Relaxed structures from a DFT study of Al substituting for Si at the coincidence interface of C54 TiSi2(001) with Ru(0001)

They can include metastable forms and reference structures, such as a clean host or a free molecule. Learned potentials proposed many of the starting structures, and made any amorphous part.

A periodic cell (AlRu48Si55Ti28), relaxed in r2SCAN with the first 24 atoms held:
132
Lattice="9.5153 0 0 4.7153 8.2648 0 -1.969 -2.0813 23.2306" pbc="T T T"
Ru 2.445 -1.379 18.909
Ru 7.202 -1.379 18.909
Ru 4.803 2.753 18.909
Ru 9.56 2.753 18.909
Ru 0.071 0.02 18.952
Ru 4.828 0.02 18.952
Ru 2.451 1.391 18.99
Ru 7.209 1.391 18.99
Ru 2.429 4.152 18.952
Ru 7.186 4.152 18.952
Ru 4.808 5.523 18.99
Ru 9.566 5.523 18.99
Si -0.658 -1.303 20.881
Si 4.1 -1.303 20.881
Si 1.756 -0.006 20.886
Si 6.514 -0.006 20.886
Si 1.7 2.829 20.881
Si 6.458 2.829 20.881
Si 4.114 4.127 20.886
Si 8.872 4.127 20.886
Ti 4.128 1.396 21.057
Ti 8.885 1.396 21.057
Ti 6.485 5.529 21.057
Ti 11.243 5.529 21.057
Si 0.183 0.096 2.024
Si 4.941 0.096 2.026
Ti 2.598 1.489 2.036
Ti 7.356 1.49 2.033
Si 5.011 2.886 2.03
Si 9.77 2.886 2.031
Si 2.542 4.228 2.027
Si 7.3 4.229 2.023
Ti 4.956 5.622 2.033
Ti 9.714 5.621 2.035
Si 7.37 7.017 2.03
Si 12.128 7.018 2.031
Si 3.82 0.817 4.163
Si 8.576 0.817 4.159
Si 1.373 2.162 4.165
Si 6.13 2.158 4.158
Ti 3.775 3.554 4.163
Ti 8.531 3.552 4.158
Si 10.934 4.948 4.165
Si 6.177 4.95 4.156
Si 3.731 6.289 4.162
Si 8.49 6.292 4.16
Ti 6.131 7.689 4.156
Ti 10.889 7.685 4.16
Si 1.45 0.829 6.291
Si 6.202 0.827 6.287
Si 3.747 2.151 6.3
Si 8.508 2.151 6.295
Ti 6.152 3.555 6.277
Ti 10.913 3.557 6.295
Si 3.809 4.957 6.299
Si 8.565 4.954 6.283
Si 6.101 6.287 6.282
Si 10.868 6.281 6.298
Ti 8.511 7.685 6.288
Ti 13.27 7.689 6.282
Si 2.568 0.065 8.415
Si 7.332 0.068 8.4
Si 2.625 2.904 8.428
Si 7.368 2.893 8.409
Si 4.973 4.202 8.436
Si 9.669 4.198 8.434
Ti 7.341 5.647 8.398
Si 4.98 7.036 8.42
Si 9.737 7.038 8.424
Ti 4.972 1.48 8.452
Ti 9.738 1.482 8.451
Ti 12.095 5.613 8.458
Ti 7.261 1.439 10.503
Ti 2.498 1.48 10.51
Ti 4.822 5.631 10.516
Ti 9.654 5.634 10.517
Al 7.23 4.209 10.628
Si 0.117 0.121 10.665
Si 4.856 0.111 10.67
Si 4.922 2.784 10.686
Si 9.633 2.814 10.679
Si 2.467 4.238 10.673
Si 7.255 6.869 10.671
Si 12.013 6.934 10.67
Ru 1.662 0 12.551
Ru 6.413 0.008 12.567
Ru 6.406 2.749 12.639
Ru 1.646 2.76 12.6
Ru 4.023 4.142 12.563
Ru 8.784 4.141 12.624
Ru 4.003 6.895 12.608
Ru 8.759 6.883 12.61
Ru 4.013 1.376 12.652
Ru 8.767 1.385 12.652
Ru 6.368 5.516 12.681
Ru 11.132 5.509 12.661
Ru 0.074 0.014 14.747
Ru 4.827 0.011 14.75
Ru 2.432 1.38 14.72
Ru 7.195 1.374 14.731
Ru 4.807 2.755 14.749
Ru 4.789 5.516 14.729
Ru 9.556 5.521 14.735
Ru 11.925 6.891 14.749
Ru 9.571 2.753 14.751
Ru 2.433 4.141 14.75
Ru 7.185 4.143 14.751
Ru 7.167 6.893 14.751
Ru -0.715 -1.371 16.814
Ru 4.042 -1.372 16.813
Ru 1.662 0.01 16.813
Ru 6.418 0.007 16.814
Ru 4.016 1.379 16.839
Ru 8.777 1.38 16.838
Ru 1.645 2.758 16.814
Ru 6.4 2.758 16.813
Ru 4.021 4.14 16.812
Ru 8.777 4.139 16.814
Ru 6.375 5.513 16.839
Ru 11.136 5.512 16.84
Si 0.576 -1.973 23.142
Si 5.333 -1.974 23.143
Ti 2.998 -0.588 23.101
Ti 7.756 -0.588 23.101
Si 0.663 0.792 23.133
Si 5.42 0.792 23.131
Si 2.933 2.159 23.142
Si 7.69 2.159 23.142
Ti 5.356 3.544 23.1
Ti 10.114 3.544 23.101
Si 3.021 4.924 23.131
Si 7.778 4.924 23.132

A periodic cell (AlRu48Si55Ti28), relaxed in r2SCAN with the first 24 atoms held:
132
Lattice="9.5153 0 0 4.7153 8.2648 0 -1.969 -2.0813 23.2306" pbc="T T T"
Ru 2.445 -1.379 18.909
Ru 7.202 -1.379 18.909
Ru 4.803 2.753 18.909
Ru 9.56 2.753 18.909
Ru 0.071 0.02 18.952
Ru 4.828 0.02 18.952
Ru 2.451 1.391 18.99
Ru 7.209 1.391 18.99
Ru 2.429 4.152 18.952
Ru 7.186 4.152 18.952
Ru 4.808 5.523 18.99
Ru 9.566 5.523 18.99
Si -0.658 -1.303 20.881
Si 4.1 -1.303 20.881
Si 1.756 -0.006 20.886
Si 6.514 -0.006 20.886
Si 1.7 2.829 20.881
Si 6.458 2.829 20.881
Si 4.114 4.127 20.886
Si 8.872 4.127 20.886
Ti 4.128 1.396 21.057
Ti 8.885 1.396 21.057
Ti 6.485 5.529 21.057
Ti 11.243 5.529 21.057
Si 0.187 0.088 2.025
Si 4.944 0.088 2.026
Ti 2.602 1.483 2.037
Ti 7.359 1.482 2.034
Si 5.015 2.878 2.03
Si 9.772 2.879 2.032
Si 2.544 4.222 2.024
Si 7.301 4.221 2.026
Ti 4.959 5.614 2.034
Ti 9.716 5.615 2.035
Si 7.372 7.011 2.033
Si 12.129 7.011 2.03
Si 3.821 0.802 4.167
Si 8.579 0.806 4.16
Si 1.373 2.146 4.163
Si 6.133 2.147 4.16
Ti 3.775 3.538 4.155
Ti 8.531 3.543 4.161
Si 6.178 4.94 4.162
Si 10.934 4.937 4.16
Si 3.732 6.279 4.156
Si 8.489 6.283 4.164
Ti 6.131 7.674 4.163
Ti 10.89 7.676 4.16
Si 1.454 0.814 6.296
Si 6.209 0.815 6.295
Si 3.753 2.136 6.297
Si 8.513 2.137 6.293
Ti 6.162 3.541 6.284
Ti 10.92 3.544 6.287
Si 3.819 4.941 6.274
Si 8.565 4.949 6.292
Si 6.11 6.271 6.303
Si 10.869 6.276 6.287
Ti 8.519 7.673 6.298
Ti 13.276 7.674 6.28
Si 2.567 0.045 8.419
Si 7.339 0.052 8.405
Si 2.619 2.881 8.427
Si 7.374 2.879 8.416
Si 4.927 4.174 8.408
Si 9.684 4.173 8.409
Ti 12.095 5.561 8.391
Si 4.944 7.011 8.438
Si 9.76 7.006 8.45
Ti 4.97 1.462 8.457
Ti 9.736 1.464 8.453
Ti 7.337 5.6 8.459
Ti 2.499 1.467 10.511
Ti 7.26 1.498 10.509
Ti 4.877 5.581 10.517
Ti 9.558 5.562 10.512
Al 11.979 6.959 10.626
Si 0.087 0.084 10.677
Si 4.893 0.096 10.69
Si 4.892 2.78 10.673
Si 9.662 2.769 10.671
Si 7.206 4.223 10.668
Si 2.46 4.289 10.663
Si 7.25 6.923 10.674
Ru 1.654 0.013 12.562
Ru 6.408 0.028 12.63
Ru 1.648 2.769 12.596
Ru 6.4 2.763 12.612
Ru 8.769 4.138 12.564
Ru 4.01 4.151 12.564
Ru 4.01 6.895 12.643
Ru 8.767 6.896 12.601
Ru 4.011 1.384 12.653
Ru 8.763 1.376 12.656
Ru 6.369 5.515 12.656
Ru 11.122 5.519 12.67
Ru 2.43 1.388 14.72
Ru 7.195 1.396 14.737
Ru 4.805 2.764 14.747
Ru 9.569 2.76 14.744
Ru 2.427 4.147 14.75
Ru 4.794 5.513 14.73
Ru 9.544 5.516 14.727
Ru 7.168 6.896 14.745
Ru 11.923 6.892 14.747
Ru 0.072 0.017 14.754
Ru 4.822 0.016 14.757
Ru 7.185 4.148 14.752
Ru -0.716 -1.371 16.814
Ru 4.041 -1.372 16.813
Ru 1.664 0.011 16.813
Ru 6.418 0.009 16.814
Ru 4.014 1.384 16.839
Ru 8.777 1.383 16.838
Ru 1.642 2.761 16.813
Ru 6.397 2.764 16.816
Ru 4.017 4.143 16.811
Ru 8.776 4.141 16.813
Ru 6.377 5.515 16.84
Ru 11.132 5.514 16.839
Si 0.575 -1.979 23.144
Si 5.332 -1.979 23.142
Ti 2.997 -0.594 23.101
Ti 7.755 -0.594 23.101
Si 0.662 0.786 23.132
Si 5.42 0.786 23.132
Si 2.932 2.153 23.142
Si 7.69 2.153 23.144
Ti 5.355 3.539 23.101
Ti 10.113 3.539 23.1
Si 3.02 4.919 23.131
Si 7.778 4.918 23.132

A periodic cell (AlRu48Si55Ti28), relaxed in r2SCAN with the first 24 atoms held:
132
Lattice="9.5153 0 0 4.7153 8.2648 0 -1.969 -2.0813 23.2306" pbc="T T T"
Ru 2.445 -1.379 18.909
Ru 7.202 -1.379 18.909
Ru 4.803 2.753 18.909
Ru 9.56 2.753 18.909
Ru 0.071 0.02 18.952
Ru 4.828 0.02 18.952
Ru 2.451 1.391 18.99
Ru 7.209 1.391 18.99
Ru 2.429 4.152 18.952
Ru 7.186 4.152 18.952
Ru 4.808 5.523 18.99
Ru 9.566 5.523 18.99
Si -0.658 -1.303 20.881
Si 4.1 -1.303 20.881
Si 1.756 -0.006 20.886
Si 6.514 -0.006 20.886
Si 1.7 2.829 20.881
Si 6.458 2.829 20.881
Si 4.114 4.127 20.886
Si 8.872 4.127 20.886
Ti 4.128 1.396 21.057
Ti 8.885 1.396 21.057
Ti 6.485 5.529 21.057
Ti 11.243 5.529 21.057
Si 0.186 0.097 2.021
Si 4.944 0.097 2.026
Ti 2.601 1.49 2.037
Ti 7.357 1.493 2.032
Si 5.014 2.889 2.035
Si 9.777 2.885 2.033
Si 2.547 4.228 2.028
Si 7.303 4.23 2.024
Ti 4.962 5.623 2.032
Ti 9.719 5.622 2.035
Si 7.375 7.02 2.029
Si 12.131 7.019 2.029
Si 3.823 0.823 4.166
Si 8.581 0.826 4.151
Si 1.381 2.158 4.172
Si 6.133 2.161 4.163
Ti 3.779 3.559 4.171
Ti 8.535 3.556 4.157
Si 10.938 4.947 4.165
Si 6.181 4.953 4.165
Si 3.739 6.291 4.152
Si 8.495 6.294 4.158
Ti 6.137 7.691 4.155
Ti 10.896 7.689 4.161
Ti 13.253 7.697 6.242
Si 1.422 0.794 6.313
Si 6.214 0.827 6.297
Si 3.753 2.151 6.301
Si 8.508 2.154 6.293
Ti 6.153 3.554 6.292
Ti 10.919 3.554 6.296
Si 3.817 4.989 6.313
Si 8.565 4.956 6.284
Si 6.128 6.284 6.283
Si 10.865 6.283 6.295
Ti 8.524 7.69 6.284
Si 7.373 0.043 8.411
Si 2.604 0.073 8.407
Si 2.632 2.899 8.431
Si 7.374 2.897 8.427
Si 4.934 4.241 8.427
Si 9.675 4.192 8.417
Si 9.741 7.039 8.424
Ti 4.983 1.486 8.455
Ti 9.736 1.525 8.462
Ti 7.373 5.594 8.451
Ti 12.047 5.585 8.463
Al 4.978 7.025 8.451
Ti 2.49 1.469 10.506
Ti 7.251 1.471 10.507
Ti 9.609 5.622 10.507
Ti 4.846 5.563 10.596
Si 0.11 0.103 10.693
Si 4.858 0.11 10.671
Si 4.891 2.776 10.677
Si 9.65 2.787 10.689
Si 2.44 4.223 10.682
Si 7.232 4.237 10.675
Si 7.217 6.913 10.658
Si 12.032 6.922 10.663
Ru 1.663 0.009 12.576
Ru 6.417 0.003 12.559
Ru 1.65 2.755 12.613
Ru 6.405 2.755 12.606
Ru 4.007 4.13 12.581
Ru 8.774 4.145 12.571
Ru 3.997 6.893 12.628
Ru 8.753 6.889 12.601
Ru 4.009 1.378 12.653
Ru 8.763 1.374 12.655
Ru 6.381 5.511 12.666
Ru 11.124 5.51 12.659
Ru 4.828 0.01 14.749
Ru 2.436 1.383 14.732
Ru 7.188 1.381 14.725
Ru 4.811 2.755 14.748
Ru 9.566 2.756 14.748
Ru 4.791 5.513 14.732
Ru 9.547 5.517 14.725
Ru 0.073 0.014 14.754
Ru 2.424 4.144 14.755
Ru 7.187 4.138 14.753
Ru 7.168 6.893 14.75
Ru 11.921 6.89 14.75
Ru -0.717 -1.372 16.814
Ru 4.042 -1.373 16.814
Ru 1.662 0.007 16.815
Ru 6.418 0.007 16.814
Ru 4.018 1.38 16.84
Ru 8.774 1.38 16.839
Ru 1.641 2.759 16.815
Ru 6.4 2.758 16.815
Ru 4.018 4.138 16.813
Ru 8.777 4.141 16.812
Ru 6.376 5.512 16.84
Ru 11.132 5.513 16.841
Si 0.578 -1.972 23.143
Si 5.335 -1.973 23.142
Ti 3 -0.586 23.102
Ti 7.758 -0.587 23.1
Si 0.664 0.793 23.133
Si 5.422 0.793 23.131
Si 2.934 2.159 23.142
Si 7.692 2.158 23.144
Ti 5.357 3.545 23.1
Ti 10.115 3.545 23.101
Si 3.022 4.925 23.13
Si 7.78 4.925 23.132

A periodic cell (AlRu48Si55Ti28), relaxed in r2SCAN with the first 24 atoms held:
132
Lattice="9.5153 0 0 4.7153 8.2648 0 -1.969 -2.0813 23.2306" pbc="T T T"
Ru 2.445 -1.379 18.909
Ru 7.202 -1.379 18.909
Ru 4.803 2.753 18.909
Ru 9.56 2.753 18.909
Ru 0.071 0.02 18.952
Ru 4.828 0.02 18.952
Ru 2.451 1.391 18.99
Ru 7.209 1.391 18.99
Ru 2.429 4.152 18.952
Ru 7.186 4.152 18.952
Ru 4.808 5.523 18.99
Ru 9.566 5.523 18.99
Si -0.658 -1.303 20.881
Si 4.1 -1.303 20.881
Si 1.756 -0.006 20.886
Si 6.514 -0.006 20.886
Si 1.7 2.829 20.881
Si 6.458 2.829 20.881
Si 4.114 4.127 20.886
Si 8.872 4.127 20.886
Ti 4.128 1.396 21.057
Ti 8.885 1.396 21.057
Ti 6.485 5.529 21.057
Ti 11.243 5.529 21.057
Si 0.184 0.09 2.022
Si 4.94 0.089 2.025
Ti 2.597 1.484 2.035
Ti 7.354 1.483 2.032
Si 5.012 2.878 2.031
Si 9.767 2.88 2.034
Si 2.538 4.224 2.028
Si 7.301 4.219 2.029
Ti 4.959 5.612 2.031
Ti 9.715 5.616 2.037
Si 7.371 7.011 2.032
Si 12.128 7.011 2.027
Si 3.73 6.272 4.15
Si 3.814 0.806 4.162
Si 8.571 0.809 4.151
Si 6.13 2.146 4.167
Si 1.372 2.152 4.164
Ti 3.772 3.541 4.157
Ti 8.53 3.54 4.171
Si 6.178 4.937 4.164
Si 10.93 4.942 4.173
Si 8.487 6.278 4.167
Ti 6.126 7.673 4.16
Ti 10.886 7.673 4.157
Ti 13.299 7.667 6.237
Si 1.456 0.816 6.287
Si 6.195 0.818 6.283
Si 3.756 2.142 6.292
Si 8.502 2.111 6.316
Ti 6.163 3.546 6.294
Ti 10.913 3.546 6.294
Si 3.811 4.946 6.289
Si 8.567 4.952 6.297
Si 6.107 6.271 6.299
Si 10.898 6.306 6.322
Ti 8.513 7.675 6.287
Si 2.567 0.042 8.412
Al 7.357 0.054 8.444
Si 7.374 2.841 8.44
Si 2.632 2.889 8.428
Si 4.93 4.185 8.419
Si 9.675 4.184 8.416
Si 4.942 7.036 8.413
Si 9.716 7.016 8.427
Ti 4.945 1.486 8.457
Ti 9.784 1.495 8.455
Ti 7.33 5.597 8.456
Ti 12.092 5.553 8.464
Ti 2.493 1.457 10.505
Ti 4.864 5.611 10.51
Ti 9.614 5.597 10.509
Ti 7.249 1.509 10.595
Si 0.073 0.112 10.656
Si 4.889 0.109 10.663
Si 4.876 2.799 10.68
Si 9.664 2.785 10.68
Si 2.474 4.235 10.686
Si 7.22 4.248 10.672
Si 7.26 6.915 10.673
Si 12.018 6.919 10.692
Ru 1.651 0.013 12.558
Ru 6.411 0.011 12.591
Ru 1.651 2.759 12.607
Ru 6.392 2.773 12.622
Ru 4.022 4.147 12.58
Ru 8.773 4.144 12.562
Ru 4.007 6.892 12.616
Ru 8.766 6.898 12.6
Ru 4.01 1.382 12.656
Ru 8.781 1.377 12.668
Ru 6.368 5.514 12.654
Ru 11.125 5.521 12.651
Ru 2.433 1.382 14.725
Ru 7.193 1.387 14.732
Ru 9.569 2.765 14.749
Ru 4.794 5.517 14.731
Ru 9.547 5.517 14.723
Ru 7.168 6.894 14.744
Ru 0.074 0.011 14.755
Ru 4.827 0.013 14.752
Ru 4.804 2.759 14.754
Ru 2.428 4.148 14.751
Ru 7.189 4.149 14.753
Ru 11.926 6.891 14.751
Ru -0.715 -1.372 16.816
Ru 4.042 -1.372 16.814
Ru 1.663 0.009 16.813
Ru 6.418 0.008 16.814
Ru 4.017 1.381 16.841
Ru 8.778 1.382 16.84
Ru 1.643 2.76 16.813
Ru 6.399 2.763 16.814
Ru 4.019 4.142 16.815
Ru 8.778 4.142 16.814
Ru 6.377 5.515 16.84
Ru 11.132 5.514 16.839
Si 0.574 -1.979 23.143
Si 5.331 -1.979 23.141
Ti 2.996 -0.594 23.101
Ti 7.754 -0.593 23.101
Si 0.661 0.788 23.133
Si 5.419 0.787 23.132
Si 2.931 2.152 23.142
Si 7.689 2.153 23.145
Ti 5.354 3.538 23.102
Ti 10.111 3.538 23.1
Si 3.018 4.918 23.131
Si 7.776 4.918 23.132

A slab (AlRu48Si55Ti28), relaxed in r2SCAN with the first 24 atoms held:
132
Lattice="9.5153 0 0 4.7153 8.2648 0 0 0 34.15" pbc="T T F"
Ru 4.803 2.753 12.722
Ru 9.56 2.753 12.722
Ru 7.16 6.886 12.722
Ru 11.917 6.886 12.722
Ru 0.071 0.02 12.765
Ru 4.828 0.02 12.765
Ru 2.451 1.391 12.802
Ru 7.209 1.391 12.802
Ru 2.429 4.152 12.765
Ru 7.186 4.152 12.765
Ru 4.808 5.523 12.802
Ru 9.566 5.523 12.802
Si 1.7 2.829 14.694
Si 6.458 2.829 14.694
Si 4.114 4.127 14.698
Si 8.872 4.127 14.698
Si 4.057 6.962 14.694
Si 8.815 6.962 14.694
Si 6.471 8.259 14.698
Si 11.229 8.259 14.698
Ti 4.128 1.396 14.869
Ti 8.885 1.396 14.869
Ti 6.485 5.529 14.869
Ti 11.243 5.529 14.869
Ru 1.663 0.003 6.505
Ru 6.421 0.004 6.505
Ru 4.032 1.383 6.506
Ru 8.79 1.383 6.506
Ru 1.649 2.764 6.504
Ru 6.407 2.764 6.504
Ru 4.021 4.136 6.505
Ru 8.778 4.136 6.504
Ru 6.389 5.515 6.506
Ru 11.147 5.515 6.506
Ru 4.007 6.897 6.504
Ru 8.765 6.897 6.504
Ru 0.073 0.011 8.526
Ru 4.83 0.011 8.526
Ru 2.445 1.387 8.525
Ru 7.203 1.387 8.525
Ru 4.816 2.761 8.523
Ru 9.574 2.761 8.523
Ru 2.431 4.144 8.526
Ru 7.188 4.144 8.526
Ru 4.803 5.519 8.525
Ru 9.561 5.519 8.525
Ru 7.174 6.893 8.523
Ru 11.931 6.894 8.523
Ru 1.664 0.004 10.62
Ru 6.421 0.004 10.62
Ru 4.026 1.385 10.639
Ru 8.784 1.385 10.639
Ru 1.639 2.765 10.62
Ru 6.396 2.765 10.62
Ru 4.021 4.136 10.62
Ru 8.779 4.136 10.62
Ru 6.384 5.517 10.639
Ru 11.142 5.517 10.639
Ru 3.996 6.897 10.62
Ru 8.754 6.897 10.62
Si 0.666 0.799 16.948
Si 5.424 0.798 16.947
Ti 5.36 3.551 16.914
Ti 10.117 3.551 16.918
Si 3.024 4.93 16.946
Si 7.782 4.931 16.947
Ti 7.717 7.684 16.918
Ti 12.474 7.684 16.914
Si 2.936 2.164 16.96
Si 7.693 2.164 16.959
Si 5.293 6.298 16.958
Si 10.051 6.296 16.959
Si 3.046 0.811 19.084
Si 7.805 0.809 19.076
Si 5.335 2.154 19.07
Si 10.094 2.152 19.078
Ti 2.992 3.547 19.086
Ti 7.751 3.546 19.087
Si 5.407 4.941 19.075
Si 10.163 4.943 19.083
Si 7.692 6.285 19.077
Si 12.449 6.287 19.069
Ti 5.349 7.679 19.087
Ti 10.106 7.68 19.085
Si 4.166 0.087 21.215
Si 8.923 0.086 21.215
Ti 1.809 1.479 21.222
Ti 6.567 1.478 21.204
Si 4.215 2.873 21.212
Si 8.971 2.869 21.218
Si 6.522 4.215 21.209
Si 11.28 4.214 21.216
Ti 4.166 5.611 21.199
Ti 8.925 5.61 21.218
Si 6.571 7.005 21.215
Si 11.33 7.008 21.209
Si 6.53 0.085 23.335
Ti 4.188 1.489 23.342
Ti 8.945 1.47 23.349
Si 6.602 2.874 23.329
Si 4.128 4.215 23.325
Ti 6.546 5.599 23.337
Ti 11.308 5.622 23.332
Si 4.21 7.004 23.326
Si 8.93 7.02 23.345
Si 1.799 0.068 23.354
Si 1.823 2.886 23.361
Si 8.922 4.199 23.351
Ti 5.364 3.55 25.433
Si 10.098 6.329 25.443
Ti 12.499 7.69 25.448
Si 0.663 0.769 25.474
Si 5.417 0.841 25.49
Si 7.698 2.124 25.508
Si 2.99 2.184 25.502
Ti 10.126 3.532 25.547
Si 7.766 4.909 25.457
Si 3.016 4.982 25.48
Si 5.328 6.235 25.485
Ti 7.727 7.687 25.539
Si 7.768 0.774 27.646
Si 3.045 1.008 27.643
Si 10.162 1.919 27.628
Ti 7.929 3.534 27.608
Ti 2.909 3.652 27.613
Si 10.148 5.134 27.569
Si 7.711 6.122 27.569
Si 12.407 6.391 27.621
Ti 5.366 7.588 27.593
Ti 10.034 7.684 27.594
Al 5.423 2.192 27.741
Si 5.48 4.802 27.65

A slab (AlRu48Si55Ti28), relaxed in r2SCAN with the first 24 atoms held:
132
Lattice="9.5153 0 0 4.7153 8.2648 0 0 0 34.15" pbc="T T F"
Ru 4.803 2.753 12.722
Ru 9.56 2.753 12.722
Ru 7.16 6.886 12.722
Ru 11.917 6.886 12.722
Ru 0.071 0.02 12.765
Ru 4.828 0.02 12.765
Ru 2.451 1.391 12.802
Ru 7.209 1.391 12.802
Ru 2.429 4.152 12.765
Ru 7.186 4.152 12.765
Ru 4.808 5.523 12.802
Ru 9.566 5.523 12.802
Si 1.7 2.829 14.694
Si 6.458 2.829 14.694
Si 4.114 4.127 14.698
Si 8.872 4.127 14.698
Si 4.057 6.962 14.694
Si 8.815 6.962 14.694
Si 6.471 8.259 14.698
Si 11.229 8.259 14.698
Ti 4.128 1.396 14.869
Ti 8.885 1.396 14.869
Ti 6.485 5.529 14.869
Ti 11.243 5.529 14.869
Ru 1.663 0.003 6.504
Ru 6.421 0.004 6.504
Ru 4.032 1.383 6.506
Ru 8.79 1.383 6.506
Ru 1.649 2.764 6.504
Ru 6.407 2.764 6.504
Ru 4.021 4.136 6.504
Ru 8.779 4.136 6.504
Ru 6.389 5.515 6.506
Ru 11.147 5.515 6.506
Ru 4.007 6.897 6.504
Ru 8.765 6.897 6.504
Ru 0.073 0.011 8.525
Ru 4.831 0.011 8.525
Ru 2.445 1.387 8.524
Ru 7.203 1.387 8.524
Ru 4.816 2.761 8.523
Ru 9.574 2.761 8.523
Ru 2.431 4.144 8.525
Ru 7.188 4.144 8.525
Ru 4.803 5.519 8.524
Ru 9.561 5.519 8.524
Ru 7.174 6.894 8.523
Ru 11.931 6.894 8.523
Ru 1.664 0.004 10.619
Ru 6.421 0.004 10.619
Ru 4.026 1.385 10.639
Ru 8.784 1.384 10.639
Ru 1.639 2.765 10.62
Ru 6.396 2.765 10.619
Ru 4.021 4.136 10.619
Ru 8.779 4.136 10.619
Ru 6.384 5.517 10.639
Ru 11.142 5.517 10.639
Ru 3.996 6.897 10.62
Ru 8.754 6.897 10.62
Si 0.666 0.8 16.948
Si 5.424 0.798 16.947
Ti 5.359 3.549 16.915
Ti 10.116 3.55 16.918
Si 3.023 4.929 16.946
Si 7.781 4.931 16.948
Ti 7.717 7.683 16.918
Ti 12.474 7.683 16.914
Si 2.935 2.162 16.96
Si 7.693 2.164 16.959
Si 5.293 6.296 16.958
Si 10.051 6.295 16.959
Si 3.048 0.809 19.086
Si 7.802 0.809 19.077
Si 5.336 2.152 19.074
Si 10.09 2.154 19.08
Ti 2.993 3.544 19.086
Ti 7.751 3.545 19.087
Si 5.407 4.94 19.075
Si 10.163 4.942 19.082
Si 7.693 6.283 19.077
Si 12.449 6.287 19.067
Ti 5.349 7.679 19.085
Ti 10.104 7.679 19.085
Si 4.166 0.082 21.227
Si 8.921 0.087 21.211
Ti 1.809 1.478 21.218
Ti 6.566 1.474 21.212
Si 4.217 2.87 21.217
Si 8.967 2.873 21.224
Si 6.521 4.212 21.213
Si 11.281 4.21 21.21
Ti 4.164 5.607 21.198
Ti 8.923 5.609 21.219
Si 6.568 7.003 21.212
Si 11.327 7.009 21.205
Si 1.812 0.071 23.345
Ti 8.944 1.47 23.347
Si 6.609 2.875 23.332
Si 4.128 4.218 23.33
Ti 6.545 5.601 23.335
Ti 11.328 5.611 23.302
Si 4.212 7.005 23.317
Si 6.519 0.054 23.354
Ti 4.199 1.491 23.357
Si 1.824 2.886 23.357
Si 8.951 4.231 23.375
Si 8.928 7.016 23.356
Ti 5.365 3.548 25.447
Ti 12.552 7.718 25.443
Si 0.683 0.788 25.465
Si 5.421 0.808 25.519
Si 7.709 2.12 25.49
Si 2.968 2.193 25.486
Si 7.75 4.886 25.453
Si 2.988 5.005 25.484
Si 5.324 6.243 25.476
Al 10.113 6.338 25.523
Ti 7.696 7.708 25.55
Ti 10.129 3.507 25.564
Si 2.998 1.023 27.637
Si 10.116 1.932 27.614
Si 5.338 2.256 27.643
Ti 7.825 3.49 27.612
Ti 2.951 3.64 27.617
Si 5.469 4.85 27.642
Si 7.84 6.095 27.555
Si 12.347 6.443 27.641
Ti 5.388 7.596 27.589
Si 7.789 0.724 27.662
Si 10.166 5.092 27.716
Ti 10.023 7.805 27.739
